Relaxed structures: Pnma CaMnO3(010) on I4/mmm K2HgO2(001)

1 cell of CaMnO3(010) on 2 of K2HgO2(001), with [100] along [1-10]; the film is strained by +4.0% and +3.3% in the plane and −2.4% along its normal. The learned potential PET-MAD placed the film on the substrate, for up to three pairs of terminations. DFT then relaxed up to 6 Å on each side of the interface, with the rest of the substrate held and the rest of the film rigid, and the same atoms of each slab alone.

The interface (12 Ca, 6 Hg, 12 K, 12 Mn and 48 O atoms), relaxed in r2SCAN+rVV10:
90
Lattice="3.856 3.856 0 -3.856 3.856 0 0 0 53.76" pbc="T T F"
K -1.921 1.931 6.755
K -1.921 5.787 6.755
O -3.848 3.859 7.176
O 0.008 3.859 7.176
Hg -3.852 3.859 9.15
Hg 0.004 3.859 9.15
O -0.005 3.855 11.121
O 3.851 3.855 11.121
K -1.928 1.928 11.506
K 1.928 1.928 11.506
K 0 0 13.745
K 0 3.856 13.745
O -1.928 1.928 14.137
O 1.928 1.928 14.137
Hg -1.928 1.928 16.123
Hg 1.928 1.928 16.123
O -1.928 1.928 18.109
O 1.928 1.928 18.109
K 0 0 18.5
K 0 3.856 18.5
K -1.928 1.928 20.739
K 1.928 1.928 20.739
O 0.009 0.019 21.125
O 0.024 3.858 21.133
Hg -0.06 3.843 23.098
Hg 3.808 3.833 23.091
O -0.289 3.806 25.042
O -0.158 7.528 25.038
K 1.767 1.83 25.278
K 1.74 5.712 25.277
O -0.261 1.806 26.957
O 1.713 3.688 26.958
Mn -0.066 3.817 27.072
Mn 3.734 3.875 27.075
O -2.163 3.815 27.264
O -0.133 5.641 27.263
Ca 1.852 1.939 28.786
Ca 1.85 5.794 28.783
O 0 3.476 28.858
O 3.388 3.948 28.857
O -2.095 4.055 30.404
O 0.109 5.706 30.399
Mn 3.665 3.707 30.671
Mn -0.237 3.755 30.67
O -0.443 1.875 30.926
O 1.785 3.502 30.923
Ca 1.579 1.705 32.472
O -0.404 4.111 32.471
Ca 1.621 5.522 32.472
O 0.155 7.39 32.471
O -0.451 1.846 34.006
O 1.748 3.504 34.011
Mn -0.189 3.772 34.28
Mn 3.667 3.772 34.28
O -2.126 4.038 34.55
O 0.073 5.698 34.556
Ca -2 2.023 36.089
Ca 1.899 1.982 36.088
O 0.028 3.434 36.088
O 3.323 4.012 36.089
O -2.127 4.038 37.627
O 0.074 5.698 37.623
Mn -0.189 3.773 37.897
Mn 3.667 3.773 37.898
O -0.452 1.847 38.174
O 1.749 3.503 38.167
Ca 1.579 1.705 39.706
O -0.404 4.111 39.706
Ca 1.621 5.522 39.707
O 0.155 7.39 39.706
O -0.451 1.846 41.241
O 1.748 3.504 41.246
Mn -0.189 3.772 41.515
Mn 3.667 3.772 41.515
O -2.126 4.038 41.785
O 0.073 5.698 41.79
Ca -1.995 2.001 43.31
Ca 1.894 1.97 43.307
O 0.027 3.426 43.33
O 3.322 3.995 43.332
O -2.12 4.017 44.869
O 0.052 5.699 44.87
Mn -0.194 3.755 45.173
Mn 3.646 3.771 45.173
O -0.447 1.85 45.399
O 1.739 3.518 45.394
Ca -2.191 5.469 46.753
Ca 1.505 5.624 46.756
O -0.348 4.056 46.969
O 0.087 7.47 46.967

The strained slab of Pnma CaMnO3(010) alone (12 Ca, 12 Mn and 36 O atoms), relaxed in r2SCAN+rVV10:
60
Lattice="3.856 3.856 0 -3.856 3.856 0 0 0 33.6" pbc="T T F"
O -0.447 1.871 6.834
O 1.774 3.505 6.835
Mn -0.161 0.189 7.183
Mn 0.091 3.792 7.183
O -2.27 3.972 7.319
O 0.02 5.538 7.319
Ca -2.02 2.104 8.789
Ca -1.849 5.788 8.789
O 0.061 3.361 8.907
O 3.266 4.015 8.906
O -2.139 4.023 10.387
O 0.071 5.669 10.383
Mn -0.111 3.808 10.719
Mn 3.709 3.841 10.72
O -0.413 1.841 11.003
O 1.745 3.538 11.002
Ca 1.599 1.733 12.507
O -0.384 4.139 12.507
Ca 1.642 5.55 12.508
O 0.175 7.418 12.507
O -0.431 1.874 14.042
O 1.768 3.532 14.047
Mn -0.168 3.8 14.316
Mn 3.688 3.8 14.316
O -2.106 4.066 14.586
O 0.094 5.726 14.591
Ca 1.92 2.01 16.124
Ca -1.98 2.051 16.125
O 0.049 3.462 16.124
O 3.344 4.04 16.124
O -2.106 4.066 17.663
O 0.094 5.726 17.659
Mn -0.168 3.8 17.933
Mn 3.687 3.801 17.933
O -0.431 1.875 18.209
O 1.769 3.531 18.203
Ca 1.599 1.733 19.742
O -0.384 4.139 19.741
Ca 1.642 5.55 19.742
O 0.175 7.418 19.742
O -0.431 1.874 21.277
O 1.768 3.532 21.282
Mn -0.168 3.8 21.55
Mn 3.688 3.8 21.55
O -2.106 4.066 21.82
O 0.094 5.726 21.826
Ca -1.974 2.029 23.346
Ca 1.914 1.997 23.343
O 0.047 3.454 23.365
O 3.343 4.023 23.368
O -2.1 4.045 24.905
O 0.073 5.727 24.905
Mn -0.173 3.783 25.209
Mn 3.667 3.799 25.208
O -0.426 1.878 25.434
O 1.76 3.546 25.429
Ca -2.17 5.497 26.789
Ca 1.526 5.652 26.792
O -0.328 4.083 27.005
O 0.108 7.498 27.003

The interface (12 Ca, 6 Hg, 12 K, 12 Mn and 48 O atoms), relaxed in r2SCAN+rVV10:
90
Lattice="3.856 3.856 0 -3.856 3.856 0 0 0 56" pbc="T T F"
K -1.921 1.931 7.447
K -1.921 5.787 7.447
O -3.848 3.859 7.868
O 0.008 3.859 7.868
Hg -3.852 3.859 9.842
Hg 0.004 3.859 9.842
O -0.005 3.855 11.813
O 3.851 3.855 11.813
K -1.928 1.928 12.198
K 1.928 1.928 12.198
K 0 0 14.438
K 0 3.856 14.438
O -1.928 1.928 14.829
O 1.928 1.928 14.829
Hg -1.928 1.928 16.815
Hg 1.928 1.928 16.815
O -1.928 1.928 18.801
O 1.928 1.928 18.801
K 0 0 19.192
K 0 3.856 19.192
K -1.928 1.928 21.432
K 1.928 1.928 21.432
O 0.001 0.001 21.822
O 0 3.858 21.821
Hg -3.845 3.848 23.79
Hg -0.015 3.874 23.789
K -1.912 1.931 25.829
K 1.92 1.954 25.829
O -3.838 3.842 25.756
O -0.025 3.886 25.756
O 1.497 1.991 28.177
O 1.975 5.368 28.178
Ca -0.021 0.104 28.326
Ca 0.09 3.85 28.326
O -1.795 3.737 29.681
O -0.134 5.933 29.683
Mn 1.806 1.823 29.968
Mn 1.808 5.678 29.967
O -0.129 1.55 30.252
O 1.534 3.743 30.253
Ca -0.263 3.577 31.834
Ca 3.559 3.608 31.834
O -1.717 5.452 31.808
O 1.584 6.013 31.81
O -0.117 1.552 33.345
O 1.54 3.75 33.34
Mn 1.803 1.821 33.614
Mn 1.803 5.676 33.614
O -1.791 3.746 33.889
O -0.135 5.942 33.884
O 1.459 2.06 35.422
Ca -3.821 3.886 35.422
Ca -0.008 3.927 35.423
O 2.02 5.339 35.422
O -1.79 3.746 36.957
O -0.135 5.943 36.961
Mn 1.803 1.822 37.231
Mn 1.803 5.677 37.231
O -0.115 1.551 37.501
O 1.54 3.751 37.508
Ca -0.243 3.57 39.041
Ca 3.57 3.61 39.04
O -1.71 5.438 39.04
O 1.588 6.016 39.039
O -0.117 1.552 40.58
O 1.54 3.75 40.575
Mn 1.803 1.821 40.849
Mn 1.803 5.676 40.849
O -1.791 3.746 41.124
O -0.135 5.942 41.118
O 1.459 2.06 42.657
Ca -3.821 3.886 42.657
Ca -0.008 3.927 42.657
O 2.02 5.339 42.657
O -1.787 3.684 44.077
O -0.204 5.963 44.078
Mn -1.974 5.501 44.473
Mn 1.61 5.773 44.475
O 0.121 1.623 44.877
O 1.588 4.013 44.881
O -2.352 2.56 46.261
O -1.332 5.392 46.259
Ca -0.023 3.356 46.45
Ca 3.321 3.867 46.45
O 0.357 1.609 47.929
O 1.573 4.248 47.93
Mn -1.831 5.19 48.012
Mn 1.299 5.916 48.013
O -1.605 3.481 48.566
O -0.41 6.147 48.563

The strained slab of Pnma CaMnO3(010) alone (12 Ca, 12 Mn and 36 O atoms), relaxed in r2SCAN+rVV10:
60
Lattice="3.856 3.856 0 -3.856 3.856 0 0 0 33.6" pbc="T T F"
O 1.501 1.979 6.59
O 1.963 5.372 6.59
Ca -0.047 0.121 6.841
Ca 0.106 3.824 6.841
O -1.799 3.74 8.133
O -0.131 5.93 8.135
Mn 1.812 1.822 8.383
Mn 1.806 5.684 8.383
O -0.13 1.565 8.681
O 1.549 3.742 8.681
O -1.723 5.453 10.245
O 1.585 6.007 10.248
Ca -0.268 3.576 10.281
Ca 3.56 3.603 10.281
O -0.121 1.548 11.782
O 1.536 3.746 11.777
Mn 1.799 1.816 12.05
Mn 1.799 5.672 12.05
O -1.795 3.742 12.326
O -0.139 5.938 12.32
O 1.455 2.056 13.859
Ca -3.825 3.882 13.859
Ca -0.012 3.923 13.859
O 2.016 5.335 13.859
O -1.794 3.742 15.394
O -0.139 5.939 15.398
Mn 1.799 1.817 15.668
Mn 1.799 5.673 15.668
O -0.119 1.547 15.937
O 1.536 3.747 15.944
Ca -0.247 3.566 17.477
Ca 3.566 3.605 17.477
O -1.713 5.434 17.476
O 1.584 6.011 17.476
O -0.121 1.548 19.016
O 1.536 3.746 19.011
Mn 1.799 1.816 19.285
Mn 1.799 5.672 19.285
O -1.795 3.742 19.561
O -0.139 5.938 19.555
O 1.455 2.056 21.094
Ca -3.825 3.882 21.093
Ca -0.012 3.923 21.094
O 2.016 5.335 21.093
O -1.791 3.68 22.514
O -0.208 5.959 22.515
Mn -1.978 5.497 22.91
Mn 1.606 5.768 22.912
O 0.117 1.619 23.313
O 1.584 4.008 23.317
O -2.356 2.556 24.697
O -1.336 5.388 24.695
Ca -0.027 3.351 24.886
Ca 3.317 3.862 24.886
O 0.353 1.605 26.366
O 1.569 4.243 26.367
Mn -1.835 5.186 26.448
Mn 1.294 5.912 26.449
O -1.609 3.477 27.002
O -0.414 6.142 26.999
